Ta6RhNi (Pm-3)

This crystal was derived from V6RhNi (Pm-3; itself a constructed crystal) by replacing V by Ta.

Method
The geometry is from r2SCAN (our DFT code, 500 eV cutoff) under symmetry constraints. Single-point runs followed with RPA@r2SCAN (VASP). Values from the hybrid HSE12 (our DFT code) and the machine-learned potential PET-OMat-S follow a separate relaxation.

Computing times, on virtual CPUs of a shared AMD EPYC server
Method | k-points | One run
r2SCAN (our DFT code) | 8×8×8 | 54 s on 1 CPU
MS-B86bl (VASP) | 8×8×8 | not given
LAK (VASP) | 8×8×8 | not given
HSE12 (our DFT code) | 7×7×7 | 52 s on 8 CPUs
RPA@r2SCAN (VASP) | n/a | not given
PET-OMat-S | n/a | under 1 s on 1 CPU
One run is the wall time to compute the 8-atom cell from scratch, at fixed geometry with those k-points, plus any analysis of its bands, orbitals and charges, which differs between methods. The RPA's time for a cell covers about twenty starts of its program, on the primitive cell and several k-meshes, which count as one run.

The properties listed below are for a state with no moment on Ni. The RPA's numerical error is about 5 meV per atom in a crystal with a clear gap and 15 in one without, or at times three times that, so it doesn't resolve smaller differences. Its formation energies count from magnetic elements whose own energies can be 0.1 to 0.2 eV per atom off. HSE12 tends to make a metal's bands too wide and its moments too large, so a GGA is often nearer to measurement. HSE12 is a refit of the screened hybrid HSE06, with more exact exchange. The density of states is a broadened average over interpolated bands, and can be 20% or more from the value at the Fermi level itself.

Properties
Property | r2SCAN | HSE12 | RPA@r2SCAN | PET-OMat-S
Formation energy (eV/atom) | −0.215 | n/a | −0.187 | −0.192
Volume per atom (Å³) | 16.60 | 16.54 | n/a | 16.84
Bulk modulus (GPa) | 226 | n/a | n/a | 198
Density of states within 0.4 eV of E_F (states/eV per atom) | 0.71 | 0.48 | n/a | n/a
Shear modulus (GPa) | 108 | n/a | n/a | 76
Debye temperature from elasticity (K) | 343 | n/a | n/a | 290

It has no band gap in r2SCAN, and the states at the Fermi level are mainly Ta d. It has none in HSE12 either.

Stability
At 0 K, PBEsol in our DFT code finds no imaginary vibration at the zone centre.

Structure
The crystal is cubic, Pm-3 (No. 200), with a = 5.102 Å. Its sites are Ta 6f (0, 1/2, 0.249); Ni 1a (0, 0, 0); Rh 1b (1/2, 1/2, 1/2).